Relaxed point defects in Fe2CoSn (F-43m)

Each is one defect in a periodic cell, named by the atoms that it adds and removes. Nearby atoms may have rearranged, and its site needn't be the most stable one. Unless it was free, the lattice is the bulk crystal's, which may come from another functional.

Sb in place of one Fe atom (Co16Fe31SbSn16, net moment 97.6 μB), relaxed in r2SCAN:
64
Lattice="-5.9715 5.9715 -5.9715 5.9715 5.9715 -5.9715 5.9715 -5.9715 -5.9715" pbc="T T T"
Fe 4.489 4.487 -16.419
Fe 5.96 2.977 -14.912
Fe 2.979 5.959 -14.912
Co 5.959 5.957 -14.91
Fe 4.476 1.493 -13.428
Sn 7.468 1.495 -13.435
Fe 1.495 4.474 -13.428
Sn 4.473 4.471 -13.424
Sn 1.497 7.467 -13.435
Co 5.997 3.002 -11.956
Co 3.004 5.995 -11.956
Fe 2.991 2.989 -11.943
Fe 5.961 5.959 -11.93
Fe 4.476 -1.484 -10.45
Fe -1.482 4.474 -10.451
Sn 7.468 -1.491 -10.449
Sb 1.497 1.495 -10.449
Sn 4.573 1.495 -10.449
Fe 7.469 1.495 -10.449
Sn 10.364 1.495 -10.449
Fe 4.476 4.474 -10.447
Sn 1.497 4.571 -10.449
Sn -1.489 7.467 -10.449
Fe 1.497 7.467 -10.449
Sn 1.497 10.362 -10.449
Fe 5.96 -2.968 -8.967
Fe 2.991 0.001 -8.955
Fe 0.002 2.989 -8.955
Fe -2.967 5.959 -8.967
Co 5.961 5.959 -8.978
Co 5.997 -0.013 -8.941
Co 3.006 3.004 -8.94
Fe 5.986 3.003 -8.941
Co -0.011 5.995 -8.941
Fe 3.005 5.985 -8.941
Fe 4.489 -4.475 -7.457
Fe 1.495 -1.484 -7.469
Sn 4.473 -1.48 -7.473
Fe -1.482 1.493 -7.469
Fe 4.476 1.497 -7.469
Fe -4.473 4.487 -7.457
Sn -1.479 4.471 -7.473
Fe 1.499 4.474 -7.469
Sn 4.493 4.491 -7.453
Sn 1.497 1.495 -7.373
Fe 2.979 -2.969 -5.985
Co 5.959 -2.967 -5.987
Fe 5.961 0.014 -5.985
Fe -2.967 2.977 -5.985
Fe 3.005 3.003 -5.959
Co 5.961 2.966 -5.985
Fe -5.969 5.972 -5.972
Co -2.965 5.958 -5.986
Fe 0.015 5.959 -5.985
Co 2.967 5.959 -5.985
Co 3.004 -0.012 -5.949
Co -0.011 3.002 -5.949
Sn 1.497 -1.491 -4.477
Sn -1.489 1.495 -4.477
Fe 1.497 1.495 -4.477
Co 2.97 -2.969 -2.97
Co -2.968 2.968 -2.97
Co 3.004 3.002 -3.004
Sn 1.497 1.495 -1.582

Sb in place of one Co atom (Co15Fe32SbSn16, net moment 99.3 μB), relaxed in r2SCAN:
64
Lattice="-5.9715 5.9715 -5.9715 5.9715 5.9715 -5.9715 5.9715 -5.9715 -5.9715" pbc="T T T"
Fe 4.488 4.486 -16.399
Co 2.99 2.988 -14.928
Fe 5.975 2.988 -14.927
Co 5.951 5.949 -14.94
Fe 2.99 5.973 -14.927
Sn 1.524 1.522 -13.438
Sn 4.456 4.455 -13.438
Fe 7.463 4.46 -13.43
Fe 4.461 7.461 -13.429
Co 6 2.999 -11.965
Co 3.001 5.997 -11.965
Co 8.95 0.026 -11.918
Fe 0.091 0.09 -11.854
Fe 2.99 2.988 -11.857
Fe 5.889 5.887 -11.855
Co 0.028 8.948 -11.918
Sn 4.644 1.334 -10.61
Sn 1.334 4.641 -10.61
Fe 1.46 1.459 -10.485
Fe 7.489 1.49 -10.454
Fe 4.52 4.517 -10.485
Fe 1.492 7.487 -10.454
Sn 1.524 -1.495 -10.422
Sn -1.494 1.521 -10.422
Sn 7.472 4.455 -10.423
Sn 4.456 7.47 -10.423
Co 2.99 -2.984 -8.956
Fe 5.975 -2.984 -8.956
Fe 2.99 0.086 -8.955
Co -2.982 2.988 -8.956
Fe 0.086 2.988 -8.956
Sb 2.99 2.988 -8.956
Fe 5.893 2.988 -8.956
Fe 2.99 5.89 -8.956
Fe -2.982 5.974 -8.956
Co 6 -0.022 -8.944
Co -0.02 5.998 -8.944
Fe 4.488 -4.455 -7.458
Sn 4.456 -1.494 -7.489
Fe 7.463 -1.486 -7.484
Sn 7.473 1.521 -7.489
Fe -4.453 4.486 -7.458
Sn -1.494 4.455 -7.489
Fe -1.484 7.462 -7.484
Sn 1.523 7.47 -7.489
Fe 4.52 1.459 -7.427
Fe 1.46 4.517 -7.427
Sn 1.334 1.334 -7.303
Sn 4.644 4.642 -7.302
Fe 5.889 0.089 -6.057
Fe 2.989 2.987 -6.054
Fe 0.091 5.887 -6.057
Fe 2.99 -2.983 -5.97
Co 5.951 -2.996 -5.994
Fe -2.982 2.988 -5.97
Co -2.994 5.95 -5.993
Co 3.001 -0.021 -5.947
Co -0.02 3 -5.946
Fe 4.461 -1.485 -4.482
Fe 1.492 1.49 -4.457
Sn 4.456 1.521 -4.474
Fe -1.484 4.46 -4.482
Sn 1.523 4.454 -4.474
Co 0.029 0.027 -2.996

Sb in place of one Sn atom (Co16Fe32SbSn15, net moment 102.7 μB), relaxed in r2SCAN:
64
Lattice="-5.9715 5.9715 -5.9715 5.9715 5.9715 -5.9715 5.9715 -5.9715 -5.9715" pbc="T T T"
Fe 4.483 4.481 -16.404
Co 2.99 2.989 -14.928
Fe 5.976 2.987 -14.927
Fe 2.989 5.975 -14.927
Sn 1.496 1.495 -13.435
Fe 4.482 1.495 -13.434
Sn 7.469 1.494 -13.434
Fe 1.497 4.481 -13.435
Sn 4.482 4.481 -13.435
Sn 1.496 7.467 -13.434
Co 2.99 0.002 -11.942
Fe 5.974 0.003 -11.941
Co 0.004 2.989 -11.942
Fe 2.989 2.987 -11.942
Co 5.975 2.988 -11.942
Fe 0.004 5.972 -11.941
Co 2.99 5.973 -11.942
Fe 1.494 1.493 -10.451
Fe 4.483 4.481 -10.465
Sn 1.496 -1.491 -10.449
Fe 4.482 -1.491 -10.449
Sn 7.469 -1.49 -10.45
Sn -1.489 1.494 -10.45
Sn 4.482 1.496 -10.448
Fe 7.465 1.498 -10.446
Fe -1.489 4.481 -10.449
Sn 1.498 4.48 -10.447
Sn -1.488 7.467 -10.45
Fe 1.5 7.464 -10.446
Co 2.99 -2.984 -8.955
Fe 5.976 -2.983 -8.957
Co 0.003 0.002 -8.955
Fe 2.989 0.002 -8.956
Co 5.975 0.001 -8.955
Co -2.982 2.988 -8.956
Fe 0.003 2.987 -8.956
Fe -2.982 5.975 -8.957
Co 0.003 5.973 -8.955
Co 3 2.998 -8.946
Fe 5.966 2.998 -8.946
Fe 3 5.964 -8.946
Co 5.966 5.964 -8.946
Fe 4.483 -4.461 -7.463
Fe 1.497 -1.491 -7.463
Sn 4.482 -1.491 -7.463
Fe -1.489 1.495 -7.463
Sn 1.498 1.496 -7.463
Fe 4.483 1.479 -7.463
Fe -4.459 4.481 -7.463
Sn -1.49 4.481 -7.463
Fe 1.48 4.481 -7.463
Sb 4.483 4.481 -7.463
Fe 2.989 -2.984 -5.969
Fe 0.004 0.003 -5.971
Co 2.99 0.002 -5.971
Fe -2.982 2.987 -5.969
Co 0.003 2.989 -5.971
Fe 3 2.998 -5.98
Co 5.966 2.998 -5.98
Co 2.999 5.964 -5.98
Fe 5.966 5.964 -5.98
Sn 1.496 -1.49 -4.477
Sn -1.488 1.494 -4.477
Fe 1.5 1.498 -4.48
